Relaxed structures: Ru(0001) on Hf-ended SrHfO3(101) (orthorhombic perovskite structure)

The metal film is strained to fit the substrate, and the learned potential PET-MAD placed it. DFT then relaxed the substrate's upper half and the film's two nearest planes, with the rest of the film rigid.

The substrate's slab alone (24 Hf, 72 O and 24 Sr atoms), relaxed in r2SCAN+rVV10:
120
Lattice="0 -8.1393 0 16.3127 0 0 0 0 30.093" pbc="T T F"
O 6.045 -7.808 5.519
O 14.201 -7.808 5.519
O 6.045 -4.402 5.519
O 14.201 -4.402 5.519
O 2.281 -3.724 5.5
O 10.437 -3.724 5.5
O 2.281 -0.348 5.5
O 10.438 -0.348 5.5
Sr 0.369 -2.035 5.574
Sr 4.061 -2.036 5.59
Sr 8.526 -2.035 5.574
Sr 12.217 -2.036 5.59
Sr 4.154 -6.105 5.717
Sr 7.92 -6.105 5.688
Sr 12.31 -6.105 5.717
Sr 16.077 -6.105 5.688
O 1.788 -6.105 7.154
O 9.945 -6.105 7.154
O 0.062 -3.698 7.348
O 8.219 -3.698 7.348
O 0.062 -0.373 7.348
O 8.219 -0.373 7.348
O 5.749 -2.035 7.35
O 13.905 -2.035 7.35
Hf 2.1 -8.119 7.498
Hf 10.256 -8.119 7.498
Hf 2.1 -4.091 7.498
Hf 6.171 -4.058 7.513
Hf 10.256 -4.091 7.498
Hf 14.327 -4.058 7.513
Hf 6.171 -0.013 7.513
Hf 14.327 -0.013 7.513
O 4.136 -7.763 7.739
O 12.293 -7.763 7.739
O 4.136 -4.447 7.739
O 12.293 -4.447 7.739
O 6.572 -6.105 7.79
O 14.728 -6.105 7.79
O 2.399 -2.035 7.832
O 10.555 -2.035 7.832
Sr 0.141 -2.035 9.475
Sr 4.247 -2.035 9.549
Sr 8.297 -2.035 9.475
Sr 12.403 -2.035 9.549
O 1.866 -7.838 9.585
O 10.022 -7.838 9.585
O 1.866 -4.372 9.585
O 10.022 -4.372 9.585
O 6.409 -3.755 9.592
O 14.565 -3.755 9.592
O 6.409 -0.316 9.592
O 14.565 -0.316 9.592
Sr 4.013 -6.105 9.701
Sr 8.139 -6.105 9.743
Sr 12.169 -6.105 9.701
Sr 16.295 -6.105 9.743
O 5.948 -6.104 11.267
O 14.104 -6.104 11.267
O 4.13 -3.784 11.392
O 12.287 -3.784 11.392
O 1.767 -2.034 11.365
O 9.923 -2.034 11.365
O 4.131 -0.284 11.391
O 12.287 -0.284 11.391
Hf 2.082 -4.062 11.611
Hf 6.18 -4.064 11.605
Hf 10.239 -4.062 11.611
Hf 14.337 -4.064 11.605
Hf 2.082 -0.006 11.611
Hf 6.18 -0.004 11.605
Hf 10.239 -0.006 11.611
Hf 14.337 -0.004 11.605
O 0.053 -7.83 11.862
O 8.209 -7.83 11.862
O 2.426 -6.104 11.901
O 10.583 -6.104 11.901
O 0.053 -4.377 11.862
O 8.209 -4.377 11.862
O 6.386 -2.034 12.01
O 14.542 -2.034 12.01
O 5.926 -7.823 13.66
O 14.083 -7.823 13.66
O 5.925 -4.379 13.66
O 14.081 -4.379 13.66
O 2.293 -3.724 13.673
O 10.45 -3.724 13.673
Sr 4.247 -2.034 13.676
Sr 12.404 -2.034 13.676
O 2.293 -0.345 13.673
O 10.449 -0.345 13.673
Sr 0.014 -6.103 13.838
Sr 8.171 -6.103 13.838
Sr 0.102 -2.034 13.752
Sr 8.259 -2.034 13.752
Sr 4.054 -6.103 13.876
Sr 12.21 -6.103 13.876
O 2.03 -6.103 15.45
O 10.187 -6.103 15.45
O 0.045 -4.026 15.396
O 8.201 -4.026 15.396
O 6.149 -2.033 15.4
O 14.306 -2.033 15.4
O 0.045 -0.04 15.395
O 8.202 -0.04 15.395
Hf 6.145 -8.102 15.587
Hf 14.302 -8.102 15.587
Hf 6.145 -4.102 15.588
Hf 14.302 -4.102 15.588
Hf 2.103 -4.004 15.608
Hf 10.259 -4.004 15.608
Hf 2.103 -0.063 15.608
Hf 10.259 -0.063 15.608
O 4.123 -8.089 15.781
O 12.279 -8.089 15.781
O 4.123 -4.116 15.782
O 12.279 -4.116 15.782
O 6.286 -6.102 15.916
O 14.442 -6.102 15.916
O 2.033 -2.033 16.039
O 10.19 -2.033 16.039

The strained film alone (84 Ru atoms), relaxed in r2SCAN+rVV10:
84
Lattice="0 -8.1393 0 16.3127 0 0 0 0 30.093" pbc="T T F"
Ru 3.784 -8.128 18.277
Ru 8.445 -7.74 18.277
Ru 13.106 -7.353 18.277
Ru 1.454 -6.965 18.277
Ru 6.115 -6.578 18.277
Ru 10.775 -6.19 18.277
Ru 15.436 -5.802 18.277
Ru 3.784 -5.415 18.277
Ru 8.445 -5.027 18.277
Ru 13.106 -4.64 18.277
Ru 1.454 -4.252 18.277
Ru 6.115 -3.865 18.277
Ru 10.775 -3.477 18.277
Ru 15.436 -3.089 18.277
Ru 3.784 -2.702 18.277
Ru 8.445 -2.314 18.277
Ru 13.106 -1.927 18.277
Ru 1.454 -1.539 18.277
Ru 6.115 -1.151 18.277
Ru 10.775 -0.764 18.277
Ru 15.436 -0.376 18.277
Ru 5.343 -7.953 20.329
Ru 10.004 -7.566 20.329
Ru 14.665 -7.178 20.329
Ru 3.013 -6.791 20.329
Ru 7.673 -6.403 20.329
Ru 12.334 -6.016 20.329
Ru 0.682 -5.628 20.329
Ru 5.343 -5.24 20.329
Ru 10.004 -4.853 20.329
Ru 14.665 -4.465 20.329
Ru 3.013 -4.077 20.329
Ru 7.673 -3.69 20.329
Ru 12.334 -3.302 20.329
Ru 0.682 -2.915 20.329
Ru 5.343 -2.527 20.329
Ru 10.004 -2.14 20.329
Ru 14.665 -1.752 20.329
Ru 3.013 -1.364 20.329
Ru 7.673 -0.977 20.329
Ru 12.334 -0.589 20.329
Ru 0.682 -0.202 20.329
Ru 3.788 -8.124 22.451
Ru 8.449 -7.736 22.451
Ru 13.11 -7.349 22.451
Ru 1.458 -6.961 22.451
Ru 6.118 -6.574 22.451
Ru 10.779 -6.186 22.451
Ru 15.44 -5.798 22.451
Ru 3.788 -5.411 22.451
Ru 8.449 -5.023 22.451
Ru 13.11 -4.636 22.451
Ru 1.458 -4.248 22.451
Ru 6.118 -3.861 22.451
Ru 10.779 -3.473 22.451
Ru 15.44 -3.085 22.451
Ru 3.788 -2.698 22.451
Ru 8.449 -2.31 22.451
Ru 13.11 -1.923 22.451
Ru 1.458 -1.535 22.451
Ru 6.118 -1.148 22.451
Ru 10.779 -0.76 22.451
Ru 15.44 -0.372 22.451
Ru 5.342 -7.995 24.579
Ru 10.002 -7.607 24.579
Ru 14.663 -7.22 24.579
Ru 3.011 -6.832 24.579
Ru 7.672 -6.444 24.579
Ru 12.333 -6.057 24.579
Ru 0.681 -5.669 24.579
Ru 5.342 -5.282 24.579
Ru 10.002 -4.894 24.579
Ru 14.663 -4.506 24.579
Ru 3.011 -4.119 24.579
Ru 7.672 -3.731 24.579
Ru 12.333 -3.344 24.579
Ru 0.681 -2.956 24.579
Ru 5.342 -2.569 24.579
Ru 10.002 -2.181 24.579
Ru 14.663 -1.793 24.579
Ru 3.011 -1.406 24.579
Ru 7.672 -1.018 24.579
Ru 12.333 -0.631 24.579
Ru 0.681 -0.243 24.579
